Relaxed crystal structures

Cs2SnTe3 (C2/m), relaxed in r2SCAN+rVV10:
{"group": "C2/m", "cell": {"a": 15.097, "b": 7.911, "c": 11.036, "beta": 122.06}, "sites": [["Cs", "4i", 0.596, 0, 0.3733], ["Cs", "4i", 0.803, 0, 0.1685], ["Sn", "4i", 0.1198, 0, 0.1919], ["Te", "4i", 0.1014, 0, 0.4219], ["Te", "4i", 0.3121, 0, 0.233], ["Te", "4g", 0, 0.2631, 0]]}

Cs2SnTe3 (Pbca), relaxed in r2SCAN+rVV10:
{"group": "Pbca", "cell": {"a": 10.203, "b": 15.003, "c": 14.843}, "sites": [["Cs", "8c", 0.6116, 0.1082, 0.0895], ["Cs", "8c", 0.2895, 0.3164, 0.1764], ["Sn", "8c", 0.0538, 0.0926, 0.0781], ["Te", "8c", 0.2706, 0.0647, 0.179], ["Te", "8c", -0.0735, 0.2515, 0.0876], ["Te", "8c", 0.1118, 0.0583, 0.8956]]}

Cs2SnTe3 (P21/c), relaxed in r2SCAN+rVV10:
{"group": "P2_1/c", "cell": {"a": 15.482, "b": 9.894, "c": 14.533, "beta": 93.75}, "sites": [["Cs", "4e", 0.0493, 0.1325, 0.129], ["Cs", "4e", 0.2106, 0.6742, 0.8091], ["Cs", "4e", 0.347, 0.2292, 0.8413], ["Cs", "4e", 0.3592, 0.5801, 0.1282], ["Sn", "4e", 0.0852, 0.5767, 0.084], ["Sn", "4e", 0.4222, 0.0356, 0.0982], ["Te", "4e", 0.0963, 0.1132, 0.4368], ["Te", "4e", 0.1348, 0.0364, 0.7486], ["Te", "4e", 0.1642, 0.687, 0.5453], ["Te", "4e", 0.2871, 0.2081, 0.0874], ["Te", "4e", 0.4159, 0.6457, 0.4459], ["Te", "4e", 0.4427, 0.5964, 0.7628]]}

Rb2BeSnTe4 (C2/c), relaxed in r2SCAN+rVV10:
{"group": "C2/c", "cell": {"a": 11.863, "b": 11.831, "c": 16.814, "beta": 98.32}, "sites": [["Rb", "8f", 0.492, 0.3473, 0.1121], ["Rb", "8f", 0.2736, 0.0719, 0.3899], ["Be", "8f", 0.0964, 0.1932, 0.1664], ["Sn", "8f", 0.1513, 0.4386, 0.3381], ["Te", "4e", 0, 0.0761, 0.25], ["Te", "4e", 0, 0.5899, 0.25], ["Te", "8f", 0.2029, 0.0858, 0.0704], ["Te", "8f", 0.2545, 0.3077, 0.2356], ["Te", "8f", 0.0284, 0.3146, 0.4337]]}

Cs2BeSnTe4 (C2/c), relaxed in r2SCAN:
{"group": "C2/c", "cell": {"a": 12.069, "b": 11.987, "c": 18.046, "beta": 99.94}, "sites": [["Cs", "8f", 0.4775, 0.3292, 0.108], ["Cs", "8f", 0.2819, 0.0586, 0.3953], ["Be", "8f", 0.0942, 0.1814, 0.174], ["Sn", "8f", 0.1526, 0.4269, 0.3334], ["Te", "4e", 0, 0.0637, 0.25], ["Te", "4e", 0, 0.5752, 0.25], ["Te", "8f", 0.1984, 0.075, 0.0832], ["Te", "8f", 0.2517, 0.295, 0.2398], ["Te", "8f", 0.0347, 0.3011, 0.4219]]}

Cs4ZnBeSn2Te8 (Cc), relaxed in r2SCAN:
{"group": "Cc", "cell": {"a": 12.2, "b": 12.126, "c": 18.126, "beta": 100.15}, "sites": [["Cs", "4a", 0.4755, 0.3227, 0.106], ["Cs", "4a", 0.5263, 0.331, 0.3929], ["Cs", "4a", 0.2885, 0.0578, 0.3965], ["Cs", "4a", 0.7263, 0.0597, 0.11], ["Be", "4a", 0.1028, 0.1826, 0.1737], ["Zn", "4a", 0.9119, 0.1797, 0.326], ["Sn", "4a", 0.1564, 0.4261, 0.3361], ["Sn", "4a", 0.8532, 0.4303, 0.1662], ["Te", "4a", 0.0139, 0.0563, 0.2453], ["Te", "4a", 0.0052, 0.5735, 0.253], ["Te", "4a", 0.2097, 0.0814, 0.083], ["Te", "4a", 0.8015, 0.0688, 0.4221], ["Te", "4a", 0.2557, 0.296, 0.2431], ["Te", "4a", 0.7456, 0.3025, 0.2552], ["Te", "4a", 0.0449, 0.3063, 0.428], ["Te", "4a", 0.9717, 0.3035, 0.0804]]}

Cs4ZnBeSn2Te8 (Cc), relaxed in r2SCAN+rVV10:
{"group": "Cc", "cell": {"a": 12.045, "b": 11.982, "c": 17.915, "beta": 99.69}, "sites": [["Cs", "4a", 0.4755, 0.3248, 0.106], ["Cs", "4a", 0.5233, 0.3328, 0.3938], ["Cs", "4a", 0.2863, 0.0598, 0.3972], ["Cs", "4a", 0.7252, 0.0616, 0.1105], ["Be", "4a", 0.1017, 0.1848, 0.1728], ["Zn", "4a", 0.9098, 0.1819, 0.3275], ["Sn", "4a", 0.1547, 0.4291, 0.3367], ["Sn", "4a", 0.8514, 0.4329, 0.1661], ["Te", "4a", 0.0125, 0.0571, 0.2458], ["Te", "4a", 0.0034, 0.5783, 0.2532], ["Te", "4a", 0.2089, 0.0845, 0.0808], ["Te", "4a", 0.7978, 0.0731, 0.425], ["Te", "4a", 0.2563, 0.2981, 0.243], ["Te", "4a", 0.742, 0.3044, 0.2563], ["Te", "4a", 0.0415, 0.3093, 0.4301], ["Te", "4a", 0.9717, 0.306, 0.0791]]}

Cs4ZnBeSn2Te8 (P42/nnm), relaxed in r2SCAN+rVV10:
{"group": "P4_2/nnm", "origin": 1, "cell": {"a": 9.057, "c": 14.456}, "sites": [["Cs", "4c", 0, 0.5, 0], ["Cs", "4d", 0, 0.5, 0.25], ["Zn", "2a", 0, 0, 0], ["Be", "2b", 0, 0, 0.5], ["Sn", "4g", 0, 0, 0.2528], ["Te", "8m", 0.1595, 0.1595, 0.1228], ["Te", "8m", 0.1532, 0.1532, 0.6119]]}
